Relaxed structures from a DFT study of interstitial H near the interface of amorphous Al2O3 on amorphous InGa3Zn2O8

They can include metastable forms and reference structures, such as a clean host or a free molecule. Learned potentials proposed many of the starting structures, and made any amorphous part.

A periodic cell (Al52Ga30HIn10O158Zn20, charge +1), relaxed in HSE06:
271
Lattice="11 0 0 0 11 0 0 0 25.3497" pbc="T T T"
Ga 8.374 3.964 0.223
O 7.877 9.37 0.202
O 0.272 9.907 0.27
In 2.535 3.905 0.405
Zn 7.552 0.313 0.709
Zn 3.574 0.68 0.655
O 5.603 7.195 0.674
Ga 5.54 5.246 0.943
Ga 9.584 9.086 0.921
Ga 3.446 7.344 0.973
O 3.685 5.474 1.112
O 8.956 5.515 1.129
O 5.789 3.189 1.189
In 10.989 6.196 1.226
O 1.516 7.725 1.163
O 8.979 2.876 1.589
O 0.335 0.994 1.736
O 2.964 2.301 1.659
Zn 10.929 2.883 1.662
O 3.273 10.123 1.73
Zn 1.43 9.693 1.89
O 8.975 10.546 2.134
O 6.276 0.356 2.182
O 0.753 4.487 2.327
O 9.88 7.805 2.317
Ga 6.038 2.1 2.608
O 3.936 7.825 2.742
O 5.986 5.526 2.774
Zn 8.306 6.425 2.758
Ga 10.281 0.388 3.136
O 7.243 8.013 3.077
Zn 8.677 3.675 3.277
Ga 5.614 7.299 3.324
Ga 2.822 2.024 3.447
Ga 3.847 9.886 3.443
In 7.279 10.016 3.467
O 0.367 9.845 3.59
O 4.647 2.55 3.849
O 7.276 2.447 3.93
Zn 4.773 4.587 3.899
O 0.943 6.738 3.879
Ga 10.705 8.087 3.96
O 2.862 0.362 4.125
Ga 1.262 4.829 4.069
O 9.998 1.844 4.279
O 8.688 5.249 4.293
Zn 2.799 7.144 4.276
O 5.413 9.758 4.381
O 1.759 2.966 4.566
O 3.101 5.222 4.655
O 8.617 10.679 4.944
O 2.952 8.92 5.004
O 5.143 7.221 5.146
Zn 1.597 10.34 5.113
Ga 8.298 1.524 5.206
Ga 5.469 2.461 5.556
O 5.898 4.265 5.612
O 10.034 8.034 5.639
O 0.521 4.708 5.812
Zn 10.693 2.92 5.862
Ga 4.603 8.85 5.956
O 6.635 1.166 6.112
In 7.801 4.988 6.192
Zn 4.801 5.864 6.413
O 8.743 2.868 6.49
In 2.433 3.869 6.511
Zn 10.745 6.341 6.587
O 4.039 2.446 6.736
In 9.108 9.582 6.699
O 0.594 10.306 6.709
O 4.533 10.439 6.983
O 7.094 9.181 7.238
O 0.95 2.484 7.449
Ga 6.302 10.822 7.369
O 9.174 5.735 7.459
O 1.297 7.075 7.516
O 3.615 5.093 7.729
O 6.306 6.004 7.656
Zn 1.514 0.623 7.756
O 4.221 8.043 7.766
Ga 0.849 8.774 7.803
O 8.857 0.275 8.071
Ga 4.439 1.923 8.445
In 8.035 2.222 8.47
O 10.103 8.902 8.507
O 6.12 1.164 8.696
Zn 2.876 6.707 8.69
Ga 3.864 9.777 8.656
In 6.176 7.822 8.772
O 3.145 0.74 8.888
Ga 5.447 4.832 8.946
O 2.049 9.512 8.933
O 7.119 3.987 9.09
Ga 0.363 2.741 9.221
Zn 8.774 5.132 9.224
O 9.639 3.216 9.526
O 5.47 9.691 9.634
O 0.253 0.878 9.716
O 4.484 3.301 9.652
O 1.607 3.955 9.843
Ga 9.602 10.92 9.764
Ga 9.489 7.914 9.931
O 4.856 6.3 9.96
O 7.775 7.304 9.98
Zn 1.923 0.048 10.362
O 10.067 6.239 10.361
Zn 6.295 0.236 10.558
O 8.226 0.988 10.568
O 2.135 6.912 10.66
Ga 3.08 3.351 10.829
O 9.787 9.474 11.009
In 0.742 5.415 11.164
O 2.962 9.811 11.367
O 2.445 1.767 11.552
In 9.13 2.578 11.653
Zn 7.832 6.293 11.749
Ga 4.42 6.373 11.753
Ga 2.2 8.285 11.923
O 10.983 3.516 11.984
O 3.553 4.667 12.049
O 5.325 1.022 12.065
O 8.236 4.442 12.185
O 6.068 6.887 12.422
Zn 3.683 0.16 12.532
Ga 1.093 1.554 12.84
O 10.302 1.124 12.904
Ga 9.851 9.074 12.851
O 3.504 7.47 12.997
O 8.494 7.825 12.979
O 0.628 8.31 13.011
O 0.6 5.627 13.291
Ga 6.176 1.855 13.416
O 1.987 0.085 13.543
Ga 6.735 8.231 13.535
O 8.018 2.086 13.623
O 6.003 3.663 13.707
Al 0.052 4.031 13.69
Zn 4.143 4.169 13.775
O 6.565 10.024 13.785
Al 7.835 4.058 13.859
O 1.268 2.84 14.113
Al 0.708 7.037 14.282
O 9.717 10.013 14.436
Ga 9.404 0.914 14.578
O 9.566 3.933 14.626
O 7.538 5.581 14.818
Al 3.76 7.502 14.832
O 4.231 5.71 15.043
O 5.519 1.357 15.13
O 5.806 7.608 15.105
O 3.397 9.303 15.112
Al 2.048 10.487 15.168
O 2.108 6.789 15.266
O 10.349 7.28 15.344
Al 6.475 10.835 15.312
O 3.323 3.438 15.518
Al 5.91 5.791 15.634
Al 8.777 6.516 15.766
O 8.07 0.39 15.9
Al 1.566 2.558 15.859
Al 2.585 5.148 15.903
Al 9.991 8.995 15.935
O 0.705 9.681 16.049
O 2.356 0.975 16.056
O 10.632 1.88 16.132
O 0.899 4.298 16.133
O 8.308 8.24 16.112
Al 4.832 2.703 16.182
Al 9.905 3.611 16.414
O 5.864 4.13 16.499
O 5.775 9.805 16.529
Al 6.632 8.221 16.748
Al 4.111 9.361 16.753
O 9.069 5.196 16.942
O 8.172 2.882 16.959
O 4.115 7.65 17.014
O 6.776 6.379 17.174
Al 7.394 4.427 17.365
Al 8.011 1.222 17.47
O 2.717 5.316 17.642
O 2.948 10.207 17.649
O 4.402 1.952 17.685
O 1.667 2.543 17.814
Al 1.207 9.619 17.775
Al 2.791 1.035 17.917
Al 10.963 1.748 18.126
O 10.295 9.12 18.121
O 10.41 3.475 18.219
Al 1.262 4.342 18.248
Al 2.96 6.986 18.16
O 1.493 7.956 18.227
O 6.609 0.618 18.339
O 9.426 0.798 18.441
O 6.934 8.537 18.476
O 0.967 0.24 18.574
O 0.226 5.739 18.624
Al 7.349 6.837 18.94
Al 9.567 5.064 18.96
Al 10.849 7.443 18.957
O 7.61 4.788 19.086
O 9.095 6.872 19.087
Al 5.228 1.562 19.23
Al 9.54 10.251 19.325
Al 6.459 10.055 19.403
O 4.795 9.36 19.622
O 3.432 0.942 19.694
O 3.563 6.816 19.785
O 1.992 4.223 20.031
O 6.075 2.905 20.138
O 6.059 6.442 20.093
O 8.057 10.112 20.216
O 0.402 1.968 20.255
Al 1.104 0.112 20.42
Al 6.246 4.7 20.524
O 5.781 0.465 20.622
Al 4.997 7.836 20.623
O 2.188 9.713 20.551
H 10.528 1.971 20.677
O 9.878 4.7 20.682
O 0.267 7.528 20.68
Al 3.868 10.459 20.675
Al 3.039 5.483 20.783
O 10.523 10.389 20.753
Al 1.453 3.078 21.246
O 4.465 4.595 21.366
Al 6.682 1.803 21.485
Al 0.125 5.852 21.504
Al 1.826 8.145 21.523
O 6.343 8.632 21.551
O 8.386 2.338 21.947
O 1.885 6.237 21.884
O 3.682 8.225 21.874
Al 7.708 9.589 21.877
O 7.275 4.883 22.035
O 1.123 0.456 22.186
O 2.802 2.463 22.235
Al 8.966 4.267 22.165
O 0.496 3.95 22.387
O 3.999 10.934 22.469
Al 10.726 10.197 22.57
Al 4.25 3.402 22.654
O 9.867 6.042 22.749
O 9.199 9.07 22.69
O 7.197 0.125 22.817
O 5.735 2.462 22.84
Al 2.577 0.836 23.02
O 0.923 8.867 23.018
Al 6.65 5.783 23.438
O 5.083 6.409 23.38
Al 8.54 1.373 23.459
Al 9.332 7.489 23.533
Al 4.297 7.928 23.472
Al 5.465 10.822 23.504
O 10.054 0.49 23.83
O 9.324 3.782 23.939
O 7.659 7.131 24.008
Al 0.093 3.959 24.067
O 5.478 9.158 24.11
O 4.118 3.49 24.407
O 2.966 8.037 24.621
O 2.138 0.552 24.66
Al 5.771 2.59 24.767
O 6.702 4.606 24.826
Al 1.135 8.413 24.769
O 5.159 0.87 24.883
O 7.588 1.899 24.857
O 0.976 5.149 24.995
O 10.356 7.716 24.963
Al 6.659 8.207 25.044
O 0.558 2.591 25.069
Al 0.444 0.757 25.225

A periodic cell (Al52Ga30HIn10O158Zn20, charge -1), relaxed in HSE06:
271
Lattice="11 0 0 0 11 0 0 0 25.3497" pbc="T T T"
Al 0.379 0.793 0.041
Ga 8.276 3.849 0.139
O 7.89 9.256 0.321
O 0.294 9.874 0.314
In 2.497 3.904 0.397
Zn 3.489 0.699 0.654
O 5.537 7.222 0.664
Zn 8.195 0.841 0.878
Ga 5.511 5.257 0.938
Ga 9.592 9.083 0.912
Ga 3.44 7.336 0.966
O 3.655 5.468 1.133
O 5.737 3.235 1.19
O 8.926 5.343 1.209
In 10.943 6.173 1.203
O 1.516 7.683 1.167
O 8.907 2.742 1.584
O 2.979 2.328 1.678
Zn 10.877 2.897 1.711
O 3.271 10.138 1.75
O 0.428 1.04 1.882
Zn 1.453 9.593 1.899
O 6.545 0.477 2.051
O 9.118 10.517 2.205
O 9.891 7.758 2.325
O 0.685 4.503 2.371
Ga 6.044 2.116 2.577
Zn 8.296 6.435 2.737
O 5.972 5.544 2.772
O 3.921 7.829 2.756
O 7.25 8.004 3.102
Ga 10.385 0.347 3.245
Zn 8.591 3.745 3.189
Ga 5.61 7.317 3.319
In 7.315 10.031 3.324
Ga 2.808 2.016 3.445
Ga 3.843 9.892 3.454
O 0.434 9.782 3.636
O 4.654 2.534 3.839
Zn 4.761 4.576 3.87
O 7.262 2.493 3.952
O 0.966 6.739 3.954
Ga 10.7 8.054 3.97
Ga 1.257 4.837 4.087
O 2.871 0.369 4.162
O 8.683 5.256 4.291
Zn 2.817 7.153 4.304
O 5.451 9.795 4.313
O 10.035 1.798 4.359
O 1.774 2.981 4.572
O 3.116 5.227 4.675
O 8.58 10.669 4.934
O 3.005 8.927 5.032
Ga 8.3 1.524 5.192
O 5.18 7.245 5.154
Zn 1.64 10.318 5.156
Ga 5.492 2.473 5.535
O 5.888 4.286 5.604
O 10.01 8.014 5.643
O 0.523 4.701 5.836
Zn 10.683 2.926 5.885
Ga 4.68 8.879 5.941
O 6.65 1.189 6.132
In 7.798 4.983 6.184
Zn 4.794 5.875 6.402
O 8.736 2.873 6.503
In 2.445 3.866 6.507
Zn 10.737 6.335 6.595
O 4.059 2.461 6.724
In 9.082 9.574 6.676
O 0.566 10.3 6.703
O 4.563 10.452 6.968
O 7.067 9.172 7.217
Ga 6.329 10.839 7.385
O 0.96 2.484 7.457
O 9.165 5.726 7.465
O 1.294 7.076 7.509
O 3.612 5.105 7.732
O 6.293 6.011 7.658
Zn 1.478 0.609 7.772
O 4.218 8.055 7.773
Ga 0.827 8.768 7.8
O 8.816 0.257 8.084
Ga 4.437 1.928 8.431
In 8.033 2.233 8.481
O 10.082 8.881 8.487
Ga 3.864 9.786 8.633
O 6.118 1.181 8.706
Zn 2.86 6.712 8.703
In 6.16 7.827 8.774
O 3.15 0.733 8.859
Ga 5.429 4.84 8.941
O 2.038 9.53 8.903
O 7.105 3.996 9.085
Ga 0.363 2.745 9.221
Zn 8.757 5.136 9.235
O 9.645 3.224 9.54
O 4.463 3.305 9.639
O 5.475 9.713 9.617
O 0.249 0.87 9.686
Ga 9.582 10.939 9.781
O 1.585 3.96 9.869
Ga 9.478 7.924 9.933
O 4.845 6.302 9.971
O 7.76 7.327 9.977
Zn 1.938 0.047 10.351
O 10.037 6.245 10.375
Zn 6.297 0.251 10.558
O 8.221 1.02 10.569
O 2.078 6.909 10.639
Ga 3.069 3.35 10.832
O 9.776 9.484 11.003
In 0.698 5.403 11.211
O 2.98 9.789 11.333
O 2.436 1.741 11.5
In 9.16 2.598 11.692
Zn 7.839 6.312 11.746
Ga 4.443 6.359 11.775
Ga 2.194 8.273 11.9
O 3.576 4.654 12.047
O 5.333 1.014 12.072
O 10.963 3.562 12.086
O 8.181 4.449 12.145
O 6.079 6.904 12.426
Zn 3.702 0.126 12.525
O 10.309 1.05 12.826
Ga 1.088 1.514 12.806
Ga 9.855 9.108 12.863
O 3.499 7.464 12.98
O 8.504 7.84 12.971
O 0.627 8.329 12.994
O 0.667 5.654 13.307
Ga 6.205 1.839 13.424
O 2.01 0.048 13.513
O 8.047 2.096 13.617
Ga 6.751 8.228 13.567
O 6.004 3.645 13.701
Zn 4.134 4.128 13.78
Al 7.827 4.087 13.835
O 6.571 10.023 13.793
Al 0.156 4.068 13.86
O 1.381 2.792 14.028
Al 0.725 7.074 14.287
O 9.71 10.015 14.459
Ga 9.455 0.932 14.588
O 9.531 4.033 14.604
O 7.499 5.601 14.801
Al 3.772 7.506 14.826
O 4.22 5.706 15.018
O 5.529 1.344 15.125
O 5.786 7.606 15.112
O 3.453 9.306 15.096
Al 2.087 10.473 15.151
O 2.12 6.826 15.275
O 10.353 7.273 15.334
Al 6.492 10.825 15.33
O 3.33 3.437 15.514
Al 5.888 5.796 15.645
Al 8.794 6.481 15.723
Al 1.517 2.527 15.805
O 0.862 4.309 15.842
O 8.071 0.388 15.912
O 10.568 1.921 15.867
Al 2.559 5.142 15.852
O 2.341 0.974 16.029
Al 9.989 8.983 15.971
O 0.746 9.637 15.985
O 8.293 8.194 16.079
Al 4.83 2.695 16.17
Al 9.83 3.558 16.384
O 5.852 4.129 16.492
O 5.801 9.781 16.539
Al 6.655 8.207 16.776
Al 4.139 9.34 16.763
O 9.031 5.181 16.936
O 8.143 2.874 16.973
O 4.092 7.628 17.019
O 6.729 6.37 17.2
Al 7.369 4.429 17.377
Al 8.014 1.207 17.49
O 2.638 5.304 17.599
O 2.952 10.203 17.592
O 4.404 1.938 17.659
O 1.634 2.588 17.747
Al 1.214 9.631 17.714
Al 2.773 1.031 17.894
O 10.234 9.112 17.961
Al 2.911 6.976 18.141
O 10.413 3.476 18.18
O 1.463 7.979 18.224
Al 1.259 4.342 18.324
O 6.624 0.594 18.372
O 9.472 0.821 18.412
O 1.006 0.228 18.509
Al 0.021 1.804 18.487
O 0.192 5.738 18.541
O 6.958 8.522 18.507
Al 10.837 7.433 18.943
Al 9.552 5.063 18.963
Al 7.334 6.814 18.971
O 7.593 4.795 19.096
O 9.086 6.871 19.103
Al 5.236 1.524 19.208
Al 9.534 10.24 19.226
Al 6.461 9.978 19.539
O 3.466 0.939 19.647
O 4.741 9.354 19.561
O 3.509 6.792 19.77
O 6.056 2.885 20.132
O 1.919 4.252 20.062
O 6.016 6.427 20.105
O 0.55 1.867 20.212
O 8.115 10.21 20.223
Al 1.099 0.126 20.407
Al 6.198 4.673 20.544
O 10.654 10.104 20.524
O 5.741 0.439 20.648
O 0.318 7.44 20.646
Al 4.963 7.846 20.576
O 2.224 9.749 20.589
O 9.88 4.674 20.676
Al 3.888 10.489 20.674
Al 3.008 5.48 20.816
Al 1.339 3.021 21.225
O 6.379 8.765 21.331
O 4.408 4.547 21.36
Al 6.638 1.8 21.523
Al 0.142 5.805 21.546
Al 1.842 8.129 21.505
O 1.906 6.24 21.947
O 3.701 8.22 21.853
Al 7.73 9.688 21.886
O 8.278 2.407 22.019
O 7.244 4.899 22.027
O 0.962 0.341 22.241
O 2.685 2.387 22.234
Al 8.924 4.207 22.15
Al 10.649 10.029 22.323
H 9.511 0.31 22.424
O 0.511 3.984 22.409
O 3.926 10.916 22.502
Al 4.132 3.337 22.631
O 9.854 6.038 22.735
O 9.164 8.968 22.65
O 5.607 2.422 22.816
O 7.105 0.137 22.866
Al 2.445 0.758 23.029
O 0.876 8.79 22.981
O 5.054 6.432 23.323
Al 6.609 5.792 23.423
Al 8.55 1.308 23.478
Al 9.297 7.441 23.547
Al 4.276 7.943 23.47
Al 5.4 10.854 23.552
O 9.345 3.848 23.945
O 7.617 7.128 23.999
Al 0.093 3.998 24.088
O 5.486 9.155 24.07
O 4.05 3.522 24.381
O 2.948 8.068 24.619
O 2.034 0.564 24.692
Al 5.678 2.597 24.748
Al 1.108 8.396 24.748
O 9.684 0.798 24.777
O 7.465 2.128 24.762
O 6.641 4.683 24.832
O 5.04 0.908 24.894
O 0.973 5.216 24.987
O 10.343 7.684 24.966
Al 6.654 8.225 25.064
O 0.622 2.683 25.163

A periodic cell (Al52Ga30HIn10O158Zn20, net moment 1 μB), relaxed in HSE06:
271
Lattice="11 0 0 0 11 0 0 0 25.3497" pbc="T T T"
Al 0.479 0.791 0.007
O 7.91 9.429 0.122
O 0.253 9.924 0.228
Ga 8.293 4.035 0.315
In 2.507 3.929 0.429
O 5.587 7.256 0.647
Zn 7.519 0.358 0.681
Zn 3.543 0.668 0.661
Ga 5.514 5.309 0.944
Ga 9.576 9.106 0.944
Ga 3.446 7.393 0.998
O 3.664 5.517 1.082
O 8.946 5.575 1.12
O 5.699 3.246 1.183
O 1.499 7.737 1.157
In 10.991 6.212 1.27
O 2.935 2.294 1.648
O 8.962 2.916 1.603
Zn 10.904 2.887 1.728
O 3.236 10.104 1.723
O 0.337 0.999 1.818
Zn 1.39 9.683 1.903
O 8.962 10.577 2.105
O 6.259 0.399 2.164
O 0.784 4.49 2.307
O 9.867 7.827 2.318
Ga 6.008 2.145 2.593
O 5.975 5.58 2.767
Zn 8.277 6.445 2.781
O 3.925 7.836 2.762
O 7.23 8.063 3.02
Ga 10.226 0.381 3.208
Zn 8.713 3.658 3.349
Ga 2.808 2.037 3.445
Ga 5.613 7.351 3.36
Ga 3.822 9.888 3.441
In 7.262 10.064 3.463
O 0.349 9.847 3.601
O 4.625 2.577 3.838
O 0.922 6.742 3.826
O 7.25 2.474 3.914
Zn 4.777 4.618 3.905
Ga 10.685 8.09 3.975
O 2.855 0.369 4.116
Ga 1.264 4.832 4.07
O 9.963 1.936 4.251
O 8.675 5.28 4.298
Zn 2.768 7.157 4.294
O 5.401 9.742 4.353
O 1.749 2.983 4.558
O 3.091 5.25 4.646
O 8.684 10.728 4.875
O 2.943 8.929 5.009
Zn 1.595 10.36 5.125
Ga 8.269 1.556 5.209
O 5.161 7.236 5.169
Ga 5.45 2.471 5.55
O 5.882 4.279 5.604
O 9.999 8.031 5.639
O 0.506 4.731 5.801
Zn 10.657 2.955 5.897
Ga 4.599 8.86 5.968
O 6.606 1.135 6.051
In 7.783 5.021 6.208
Zn 4.786 5.867 6.422
O 8.703 2.894 6.492
In 2.414 3.881 6.526
Zn 10.731 6.354 6.602
O 4.021 2.458 6.726
In 9.112 9.616 6.69
O 0.564 10.316 6.701
O 4.524 10.455 6.972
O 7.086 9.194 7.193
O 0.929 2.502 7.444
Ga 6.296 10.835 7.37
O 9.174 5.74 7.479
O 1.297 7.096 7.489
O 3.6 5.112 7.735
O 6.302 6.015 7.655
Zn 1.484 0.634 7.765
O 4.213 8.059 7.77
Ga 0.835 8.787 7.805
O 8.843 0.293 8.062
Ga 4.426 1.941 8.437
In 8.029 2.246 8.49
O 10.093 8.918 8.512
O 6.116 1.194 8.671
Zn 2.862 6.726 8.688
Ga 3.855 9.801 8.653
In 6.178 7.844 8.76
O 3.139 0.752 8.882
O 2.037 9.533 8.924
Ga 5.453 4.849 8.963
O 7.12 4.014 9.128
Ga 0.36 2.758 9.226
Zn 8.775 5.141 9.245
O 9.64 3.236 9.534
O 4.482 3.316 9.645
O 5.48 9.724 9.601
O 0.252 0.888 9.703
O 1.605 3.978 9.837
Ga 9.598 10.929 9.761
Ga 9.48 7.94 9.943
O 4.863 6.322 9.966
O 7.761 7.347 9.989
Zn 1.919 0.061 10.363
O 10.037 6.26 10.393
Zn 6.306 0.252 10.544
O 8.22 1.004 10.559
O 2.101 6.941 10.624
Ga 3.079 3.373 10.82
O 9.788 9.491 11.022
In 0.734 5.437 11.154
O 2.986 9.82 11.344
O 2.452 1.786 11.537
In 9.131 2.585 11.657
Zn 7.856 6.307 11.74
Ga 4.458 6.369 11.762
Ga 2.206 8.297 11.893
O 10.974 3.543 11.982
O 3.571 4.678 12.044
O 5.352 1.03 12.065
O 8.22 4.45 12.177
O 6.093 6.883 12.443
Zn 3.699 0.184 12.501
Ga 1.096 1.58 12.826
O 10.315 1.115 12.864
Ga 9.864 9.095 12.863
O 3.505 7.466 12.97
O 8.521 7.82 12.995
O 0.652 8.334 13.009
O 0.639 5.65 13.282
Ga 6.204 1.854 13.423
O 2.009 0.105 13.511
O 8.044 2.118 13.643
Ga 6.763 8.222 13.558
O 5.997 3.657 13.715
Al 0.059 4.065 13.681
Zn 4.126 4.138 13.77
O 6.576 10.013 13.792
Al 7.829 4.072 13.851
O 1.296 2.882 14.085
Al 0.737 7.06 14.275
O 9.722 10.02 14.453
Ga 9.467 0.94 14.593
O 9.569 4.056 14.621
O 7.51 5.575 14.829
Al 3.769 7.489 14.791
O 4.227 5.701 15.029
O 5.532 1.344 15.129
O 5.784 7.599 15.112
O 3.432 9.29 15.08
Al 2.079 10.479 15.12
O 2.125 6.79 15.274
O 10.372 7.267 15.333
Al 6.499 10.826 15.316
O 3.324 3.432 15.517
Al 5.892 5.783 15.643
Al 8.814 6.476 15.707
Al 1.495 2.524 15.844
O 8.08 0.386 15.903
O 10.575 1.915 15.913
Al 2.602 5.136 15.903
Al 9.992 8.976 15.948
O 2.342 0.966 16.027
O 0.757 9.633 15.971
O 8.294 8.183 16.058
Al 4.83 2.693 16.167
O 0.909 4.293 16.159
Al 9.88 3.576 16.397
O 5.85 4.123 16.507
O 5.803 9.787 16.535
Al 6.649 8.195 16.743
Al 4.137 9.339 16.72
O 8.163 2.895 16.947
O 9.059 5.198 16.953
O 4.115 7.646 17.061
O 6.736 6.362 17.2
Al 7.38 4.438 17.361
Al 8.034 1.234 17.453
O 2.983 10.196 17.609
O 4.403 1.943 17.669
O 2.724 5.324 17.653
Al 1.234 9.628 17.684
O 1.637 2.524 17.796
Al 2.778 1.022 17.887
O 10.221 9.095 17.928
O 10.402 3.469 18.22
Al 1.238 4.345 18.185
Al 2.925 7.003 18.169
O 1.464 7.993 18.239
O 6.634 0.614 18.334
O 9.458 0.817 18.413
O 1.001 0.195 18.506
Al 0.021 1.794 18.495
O 6.972 8.529 18.474
O 0.212 5.762 18.555
Al 9.566 5.082 18.918
Al 7.327 6.812 18.948
Al 10.834 7.449 18.934
O 7.604 4.783 19.093
O 9.082 6.887 19.113
Al 5.233 1.542 19.209
Al 9.499 10.215 19.166
Al 6.474 10.044 19.381
O 4.827 9.308 19.646
O 3.456 0.915 19.653
O 3.39 6.859 19.861
O 1.899 4.193 20.005
O 5.97 6.379 20.046
O 0.517 1.803 20.247
O 6.096 2.845 20.161
O 8.085 10.161 20.198
Al 1.11 0.089 20.362
Al 6.224 4.639 20.521
O 10.628 10.089 20.458
O 5.742 0.409 20.6
O 9.893 4.747 20.643
O 2.24 9.691 20.586
Al 3.007 5.379 20.739
O 0.308 7.49 20.682
Al 5.06 7.821 20.66
Al 3.909 10.469 20.656
Al 1.308 3.012 21.187
O 4.413 4.49 21.334
Al 2.03 7.959 21.392
Al 6.674 1.704 21.542
Al 0.143 5.817 21.524
O 6.481 8.531 21.515
O 1.909 6.121 21.895
O 3.776 8.188 21.9
Al 7.718 9.647 21.863
O 8.328 2.436 21.973
O 7.265 4.918 22.021
Al 8.962 4.297 22.086
Al 10.921 9.619 22.114
O 0.923 0.157 22.245
O 2.64 2.352 22.218
O 0.402 3.913 22.386
O 3.932 10.919 22.47
Al 4.129 3.281 22.614
O 9.275 9.086 22.671
O 7.101 0.133 22.753
O 5.644 2.398 22.834
O 9.845 5.996 22.774
Al 2.416 0.704 22.981
O 1.023 8.549 22.96
Al 6.638 5.807 23.428
O 5.063 6.387 23.382
Al 4.312 7.916 23.52
Al 5.419 10.854 23.491
Al 8.621 1.945 23.633
Al 9.328 7.462 23.561
O 9.287 3.673 23.965
O 7.65 7.163 23.996
Al 0.089 3.965 24.084
O 5.489 9.176 24.077
H 9.547 10.855 24.094
O 9.842 0.761 24.255
O 4.031 3.468 24.368
O 2.101 0.55 24.663
O 2.987 8.079 24.654
Al 5.652 2.591 24.776
O 6.693 4.683 24.846
Al 1.144 8.371 24.761
O 5.122 0.853 24.908
O 7.444 2.023 24.909
O 0.938 5.183 24.987
O 10.347 7.728 24.967
Al 6.666 8.256 25.035
O 0.562 2.618 25.111
